Relaxed structures: SrBeAsH

One point defect at a time was put into SrBeAsH: H vacancy; Be vacancy; O interstitial. The perfect cell has 32 atoms. Its lattice was held, and the atoms relaxed.

A neutral H vacancy in SrBeAsH (P4/nmm), 32-atom cell, relaxed in r2SCAN (VASP):
{"group": "I-4m2", "cell": {"a": 7.815, "c": 17.894}, "sites": [["As", "8i", 0, 0.2474, 0.3221], ["As", "8i", 0, 0.2501, 0.8236], ["Be", "2c", 0, 0.5, 0.25], ["Be", "2d", 0, 0.5, 0.75], ["Be", "4e", 0, 0, 0.2495], ["Be", "8h", 0.248, 0.252, 0.75], ["H", "2b", 0, 0, 0.5], ["H", "4f", 0, 0.5, 0.0033], ["H", "8g", 0.2378, 0.2378, 0], ["Sr", "8i", 0, 0.2529, 0.5806], ["Sr", "8i", 0, 0.2591, 0.0891]]}

A neutral H vacancy in SrBeAsH (P4/nmm), 32-atom cell, relaxed in PBEsol (VASP):
{"group": "I-4m2", "cell": {"a": 7.765, "c": 17.532}, "sites": [["As", "8i", 0, 0.2498, 0.5753], ["As", "8i", 0, 0.2529, 0.0735], ["Be", "2a", 0, 0, 0], ["Be", "2b", 0, 0, 0.5], ["Be", "4f", 0, 0.5, 0.5008], ["Be", "8g", 0.248, 0.248, 0.5], ["H", "2c", 0, 0.5, 0.25], ["H", "4e", 0, 0, 0.2466], ["H", "8h", 0.2384, 0.2616, 0.75], ["Sr", "8i", 0, 0.241, 0.8396], ["Sr", "8i", 0, 0.2473, 0.3307]]}

A neutral Be vacancy in SrBeAsH (P4/nmm), 32-atom cell, relaxed in r2SCAN (VASP):
{"group": "I-4m2", "cell": {"a": 7.815, "c": 17.894}, "sites": [["As", "8i", 0, 0.2478, 0.5743], ["As", "8i", 0, 0.2525, 0.0691], ["Be", "2b", 0, 0, 0.5], ["Be", "4f", 0, 0.5, 0.5024], ["Be", "8g", 0.2495, 0.2495, 0], ["H", "2c", 0, 0.5, 0.25], ["H", "2d", 0, 0.5, 0.75], ["H", "4e", 0, 0, 0.2478], ["H", "8h", 0.2493, 0.2507, 0.75], ["Sr", "8i", 0, 0.2497, 0.8329], ["Sr", "8i", 0, 0.2497, 0.3304]]}

A neutral Be vacancy in SrBeAsH (P4/nmm), 32-atom cell, relaxed in PBEsol (VASP):
{"group": "I-4m2", "cell": {"a": 7.765, "c": 17.532}, "sites": [["As", "8i", 0, 0.2481, 0.5759], ["As", "8i", 0, 0.2494, 0.07], ["Be", "2b", 0, 0, 0.5], ["Be", "4f", 0, 0.5, 0.5018], ["Be", "8g", 0.2496, 0.2496, 0.5], ["H", "2c", 0, 0.5, 0.25], ["H", "2d", 0, 0.5, 0.75], ["H", "4e", 0, 0, 0.2485], ["H", "8h", 0.2495, 0.2505, 0.75], ["Sr", "8i", 0, 0.2494, 0.833], ["Sr", "8i", 0, 0.2506, 0.3311]]}

A neutral O interstitial in SrBeAsH (P4/nmm), 32-atom cell, relaxed in r2SCAN (VASP):
33
Lattice="0 7.8154 0 -7.8154 0 0 3.9077 3.9077 8.947" pbc="T T T"
As -3.933 1.882 1.266
As -0.005 1.882 1.266
As -3.928 5.817 1.263
As -0.01 5.817 1.263
Sr -1.969 3.896 2.847
Sr -5.877 3.843 2.98
Sr -5.877 7.741 2.966
Sr -1.969 7.852 3.076
H -3.931 3.867 4.432
H -0.007 3.867 4.432
H -5.877 5.795 4.43
H -1.969 5.799 4.417
H -5.877 9.693 4.415
O -1.969 2.027 4.536
H -3.959 7.732 4.451
H 0.021 7.732 4.451
H -1.969 2.868 5.036
Sr -3.926 5.783 5.882
Sr -0.012 5.783 5.882
Sr -3.998 9.657 5.928
Sr 0.061 9.657 5.928
As -1.969 3.832 7.571
As 1.939 3.843 7.592
As -1.969 7.738 7.591
As 1.939 7.728 7.625
Be -1.969 5.793 8.891
Be 1.939 5.776 8.919
Be -3.906 7.746 8.912
Be -0.032 7.746 8.912
Be -1.969 9.7 8.89
Be 1.939 9.718 8.915
Be -3.922 11.663 8.895
Be -0.016 11.663 8.895

A neutral O interstitial in SrBeAsH (P4/nmm), 32-atom cell, relaxed in PBEsol (VASP):
33
Lattice="0 7.7647 0 -7.7647 0 0 3.8824 3.8824 8.766" pbc="T T T"
As -3.91 1.868 1.266
As -0.003 1.868 1.266
As -3.902 5.782 1.265
As -0.011 5.782 1.265
Sr -1.956 3.866 2.782
Sr -5.838 3.819 2.91
Sr -5.838 7.69 2.897
Sr -1.956 7.803 3.016
H -3.903 3.841 4.34
H -0.009 3.841 4.34
H -5.838 5.756 4.339
H -1.956 5.758 4.327
H -5.838 9.63 4.318
O -1.956 2.022 4.448
H -3.938 7.68 4.361
H 0.026 7.68 4.361
H -1.956 2.867 4.977
Sr -3.901 5.746 5.768
Sr -0.011 5.746 5.768
Sr -3.975 9.596 5.812
Sr 0.063 9.596 5.812
As -1.956 3.805 7.386
As 1.926 3.817 7.407
As -1.956 7.688 7.406
As 1.926 7.674 7.446
Be 1.926 5.735 8.739
Be -1.956 5.755 8.706
Be -3.88 7.697 8.733
Be -0.032 7.697 8.733
Be -1.956 9.636 8.709
Be 1.926 9.653 8.733
Be -3.897 11.587 8.711
Be -0.015 11.587 8.711
